Relaxed surfaces of Pt7Ni3B (P3m1)

Miller indices refer to the conventional cell with roughly a = 2.8 Å, c = 22.5 Å. A slab's termination, or an adsorbate's site, needn't be the most stable one. Unless it was free, the lattice is the bulk crystal's, which may come from another functional.

A (0001) slab (1 B, 3 Ni and 7 Pt atoms, net moment 1.3 μB), relaxed in r2SCAN with the first 5 atoms held:
11
Lattice="2.7679 0 0 -1.3839 2.397 0 0 0 34.3653" pbc="T T F"
Pt 0 1.598 5.884
Ni 1.384 0.799 7.896
Pt 0 0 9.976
Ni 0 1.598 12.065
Pt 1.384 0.799 14.092
Pt 0 0 16.495
Ni 0 1.598 18.523
Pt 1.384 0.799 20.565
Pt 0 0 23.027
B 0 1.598 24.538
Pt 0 0 26.022

A (0001) slab with H2O added as an adsorbate (7 B, 2 H, 21 Ni, 1 O and 49 Pt atoms, net moment 9.7 μB), relaxed in r2SCAN with the first 42 atoms held:
80
Lattice="-1.3839 7.1911 0 -6.9196 2.397 0 0 0 34.3653" pbc="T T F"
Pt 0 0 5.843
Pt -4.152 2.397 5.843
Pt -1.384 2.397 5.843
Pt -5.536 4.794 5.843
Pt -2.768 4.794 5.843
Pt -6.92 7.191 5.843
Pt -4.152 7.191 5.843
B -2.768 1.598 7.329
B -6.92 3.995 7.329
B -4.152 3.995 7.329
B -1.384 3.995 7.329
B -5.536 6.392 7.329
B -2.768 6.392 7.329
B -6.92 8.789 7.329
Pt 0 0 8.841
Pt -4.152 2.397 8.841
Pt -1.384 2.397 8.841
Pt -5.536 4.794 8.841
Pt -2.768 4.794 8.841
Pt -6.92 7.191 8.841
Pt -4.152 7.191 8.841
Pt -1.384 0.799 11.303
Pt -5.536 3.196 11.303
Pt -2.768 3.196 11.303
Pt -6.92 5.593 11.303
Pt -4.152 5.593 11.303
Pt -1.384 5.593 11.303
Pt -5.536 7.99 11.303
Ni -2.768 1.598 13.34
Ni -6.92 3.995 13.34
Ni -4.152 3.995 13.34
Ni -1.384 3.995 13.34
Ni -5.536 6.392 13.34
Ni -2.768 6.392 13.34
Ni -6.92 8.789 13.34
Pt 0 0 15.369
Pt -4.152 2.397 15.369
Pt -1.384 2.397 15.369
Pt -5.536 4.794 15.369
Pt -2.768 4.794 15.369
Pt -6.92 7.191 15.369
Pt -4.152 7.191 15.369
Pt -1.385 0.798 17.775
Pt -5.535 3.194 17.775
Pt -2.767 3.195 17.775
Pt -6.919 5.592 17.776
Pt -4.152 5.592 17.776
Pt -1.384 5.592 17.775
Pt -5.536 7.989 17.774
Ni -2.769 1.596 19.803
Ni -6.919 3.993 19.799
Ni -4.151 3.991 19.803
Ni -1.382 3.994 19.802
Ni -5.536 6.393 19.803
Ni -2.768 6.391 19.803
Ni -6.918 8.788 19.803
Pt -4.153 2.395 21.904
Pt -1.385 2.395 21.893
Pt -5.535 4.793 21.892
Pt -2.768 4.792 21.897
Pt -6.918 7.188 21.902
Pt -4.15 7.19 21.902
Pt -1.383 7.188 21.894
Ni -1.359 0.812 23.985
Ni -5.56 3.209 23.985
Ni -2.764 3.194 23.976
Ni -6.919 5.562 23.985
Ni -4.157 5.59 23.974
Ni -1.384 5.59 23.975
Ni -5.533 7.984 23.979
Pt -2.773 1.597 25.995
Pt -6.92 3.997 26.029
Pt -4.145 3.992 25.994
Pt -1.385 3.999 25.994
Pt -5.532 6.393 25.995
Pt -2.772 6.384 25.993
Pt -6.917 8.781 25.993
O -6.93 3.819 28.627
H -0.793 0.858 28.651
H -6.19 3.201 28.657

A (0001) slab with H2O added as an adsorbate (7 B, 2 H, 21 Ni, 1 O and 49 Pt atoms, net moment 9.7 μB), relaxed in r2SCAN with the first 35 atoms held:
80
Lattice="-1.3839 7.1911 0 -6.9196 2.397 0 0 0 34.3653" pbc="T T F"
Pt -2.768 1.598 5.884
Pt -6.92 3.995 5.884
Pt -4.152 3.995 5.884
Pt -1.384 3.995 5.884
Pt -5.536 6.392 5.884
Pt -2.768 6.392 5.884
Pt -6.92 8.789 5.884
Ni -1.384 0.799 7.896
Ni -5.536 3.196 7.896
Ni -2.768 3.196 7.896
Ni -6.92 5.593 7.896
Ni -4.152 5.593 7.896
Ni -1.384 5.593 7.896
Ni -5.536 7.99 7.896
Pt 0 0 9.976
Pt -4.152 2.397 9.976
Pt -1.384 2.397 9.976
Pt -5.536 4.794 9.976
Pt -2.768 4.794 9.976
Pt -6.92 7.191 9.976
Pt -4.152 7.191 9.976
Ni -2.768 1.598 12.065
Ni -6.92 3.995 12.065
Ni -4.152 3.995 12.065
Ni -1.384 3.995 12.065
Ni -5.536 6.392 12.065
Ni -2.768 6.392 12.065
Ni -6.92 8.789 12.065
Pt -1.384 0.799 14.092
Pt -5.536 3.196 14.092
Pt -2.768 3.196 14.092
Pt -6.92 5.593 14.092
Pt -4.152 5.593 14.092
Pt -1.384 5.593 14.092
Pt -5.536 7.99 14.092
Pt 0 0 16.498
Pt -4.152 2.397 16.498
Pt -1.384 2.396 16.497
Pt -5.535 4.794 16.498
Pt -2.767 4.794 16.497
Pt -6.919 7.19 16.498
Pt -4.152 7.191 16.498
Ni -2.77 1.601 18.527
Ni -6.92 3.996 18.527
Ni -4.146 3.996 18.527
Ni -1.385 3.99 18.527
Ni -5.535 6.391 18.528
Ni -2.769 6.391 18.527
Ni -6.919 8.787 18.527
Pt -1.385 0.799 20.567
Pt -5.535 3.195 20.565
Pt -2.768 3.195 20.576
Pt -6.92 5.593 20.572
Pt -4.153 5.592 20.573
Pt -1.385 5.591 20.566
Pt -5.535 7.989 20.572
Pt -4.157 2.395 23.035
Pt -1.384 2.396 23.033
Pt -5.54 4.79 23.033
Pt -2.769 4.793 23.033
Pt -6.92 7.195 23.034
Pt -4.151 7.189 23.033
Pt -1.388 7.19 23.029
B -2.764 1.599 24.53
B -4.155 3.987 24.535
B -1.371 4 24.529
B -5.536 6.388 24.534
B -6.908 3.958 24.561
B -2.737 6.403 24.554
B -6.947 8.812 24.57
Pt -4.133 2.393 26.027
Pt -1.37 2.396 26.013
Pt -5.522 4.795 26.025
Pt -2.759 4.792 26.012
Pt -6.908 7.187 26.024
Pt -4.141 7.19 26.013
Pt -6.899 2.395 26.1
H -0.914 0.699 28.749
H -2.222 6.368 28.741
O -1.669 7.158 28.72

A (0001) slab with NH3 added as an adsorbate (7 B, 3 H, 1 N, 21 Ni and 49 Pt atoms, net moment 9.5 μB), relaxed in r2SCAN with the first 42 atoms held:
81
Lattice="-1.3839 7.1911 0 -6.9196 2.397 0 0 0 34.3653" pbc="T T F"
Pt 0 0 5.843
Pt -4.152 2.397 5.843
Pt -1.384 2.397 5.843
Pt -5.536 4.794 5.843
Pt -2.768 4.794 5.843
Pt -6.92 7.191 5.843
Pt -4.152 7.191 5.843
B -2.768 1.598 7.329
B -6.92 3.995 7.329
B -4.152 3.995 7.329
B -1.384 3.995 7.329
B -5.536 6.392 7.329
B -2.768 6.392 7.329
B -6.92 8.789 7.329
Pt 0 0 8.841
Pt -4.152 2.397 8.841
Pt -1.384 2.397 8.841
Pt -5.536 4.794 8.841
Pt -2.768 4.794 8.841
Pt -6.92 7.191 8.841
Pt -4.152 7.191 8.841
Pt -1.384 0.799 11.303
Pt -5.536 3.196 11.303
Pt -2.768 3.196 11.303
Pt -6.92 5.593 11.303
Pt -4.152 5.593 11.303
Pt -1.384 5.593 11.303
Pt -5.536 7.99 11.303
Ni -2.768 1.598 13.34
Ni -6.92 3.995 13.34
Ni -4.152 3.995 13.34
Ni -1.384 3.995 13.34
Ni -5.536 6.392 13.34
Ni -2.768 6.392 13.34
Ni -6.92 8.789 13.34
Pt 0 0 15.369
Pt -4.152 2.397 15.369
Pt -1.384 2.397 15.369
Pt -5.536 4.794 15.369
Pt -2.768 4.794 15.369
Pt -6.92 7.191 15.369
Pt -4.152 7.191 15.369
Pt -1.385 0.799 17.775
Pt -5.535 3.195 17.775
Pt -2.767 3.196 17.775
Pt -6.919 5.594 17.775
Pt -4.152 5.592 17.775
Pt -1.384 5.594 17.775
Pt -5.536 7.99 17.773
Ni -2.77 1.596 19.804
Ni -6.92 3.995 19.796
Ni -4.152 3.993 19.803
Ni -1.382 3.996 19.803
Ni -5.536 6.395 19.804
Ni -2.77 6.394 19.803
Ni -6.917 8.788 19.804
Pt -4.155 2.397 21.906
Pt -1.386 2.397 21.888
Pt -5.535 4.795 21.888
Pt -2.768 4.794 21.897
Pt -6.918 7.188 21.906
Pt -4.15 7.194 21.906
Pt -1.383 7.189 21.888
Ni -1.33 0.83 23.989
Ni -5.59 3.227 23.989
Ni -2.762 3.192 23.972
Ni -6.919 5.531 23.989
Ni -4.159 5.59 23.972
Ni -1.383 5.601 23.972
Ni -5.536 7.99 23.98
Pt -2.778 1.599 25.993
Pt -4.139 3.991 25.989
Pt -1.387 4.008 25.989
Pt -5.529 6.4 25.993
Pt -2.778 6.383 25.989
Pt -6.916 8.779 25.993
Pt -6.92 3.995 26.08
N -6.92 3.995 28.375
H -0.784 1.053 28.712
H -6.056 3.589 28.712
H -7 4.946 28.712

A (0001) slab with NH3 added as an adsorbate (7 B, 3 H, 1 N, 21 Ni and 49 Pt atoms, net moment 9.7 μB), relaxed in r2SCAN with the first 35 atoms held:
81
Lattice="-1.3839 7.1911 0 -6.9196 2.397 0 0 0 34.3653" pbc="T T F"
Pt -2.768 1.598 5.884
Pt -6.92 3.995 5.884
Pt -4.152 3.995 5.884
Pt -1.384 3.995 5.884
Pt -5.536 6.392 5.884
Pt -2.768 6.392 5.884
Pt -6.92 8.789 5.884
Ni -1.384 0.799 7.896
Ni -5.536 3.196 7.896
Ni -2.768 3.196 7.896
Ni -6.92 5.593 7.896
Ni -4.152 5.593 7.896
Ni -1.384 5.593 7.896
Ni -5.536 7.99 7.896
Pt 0 0 9.976
Pt -4.152 2.397 9.976
Pt -1.384 2.397 9.976
Pt -5.536 4.794 9.976
Pt -2.768 4.794 9.976
Pt -6.92 7.191 9.976
Pt -4.152 7.191 9.976
Ni -2.768 1.598 12.065
Ni -6.92 3.995 12.065
Ni -4.152 3.995 12.065
Ni -1.384 3.995 12.065
Ni -5.536 6.392 12.065
Ni -2.768 6.392 12.065
Ni -6.92 8.789 12.065
Pt -1.384 0.799 14.092
Pt -5.536 3.196 14.092
Pt -2.768 3.196 14.092
Pt -6.92 5.593 14.092
Pt -4.152 5.593 14.092
Pt -1.384 5.593 14.092
Pt -5.536 7.99 14.092
Pt 0 0 16.497
Pt -4.151 2.397 16.497
Pt -1.384 2.397 16.497
Pt -5.536 4.794 16.497
Pt -2.768 4.794 16.497
Pt -6.92 7.191 16.497
Pt -4.152 7.191 16.496
Ni -2.767 1.6 18.526
Ni -6.914 3.996 18.528
Ni -4.154 3.989 18.528
Ni -1.384 3.995 18.528
Ni -5.538 6.392 18.526
Ni -2.767 6.39 18.526
Ni -6.924 8.793 18.528
Pt -1.384 0.799 20.564
Pt -5.536 3.196 20.578
Pt -2.767 3.197 20.572
Pt -6.921 5.593 20.572
Pt -4.152 5.593 20.564
Pt -1.383 5.592 20.572
Pt -5.535 7.99 20.564
Pt -4.149 2.397 23.028
Pt -1.388 2.395 23.029
Pt -5.537 4.796 23.028
Pt -2.767 4.799 23.029
Pt -6.916 7.188 23.029
Pt -4.152 7.191 23.04
Pt -1.385 7.189 23.028
B -6.927 3.992 24.522
B -4.151 4.003 24.522
B -1.384 3.995 24.527
B -6.913 8.785 24.522
B -2.767 1.548 24.571
B -5.492 6.418 24.571
B -2.812 6.417 24.571
Pt -4.149 2.408 26.007
Pt -1.381 2.399 26.011
Pt -5.546 4.792 26.007
Pt -2.768 4.791 26.011
Pt -6.922 7.193 26.011
Pt -8.296 9.58 26.007
Pt -4.152 7.191 26.151
N -4.152 7.191 28.465
H -4.187 6.236 28.801
H -3.307 7.638 28.801
H -4.961 7.699 28.801
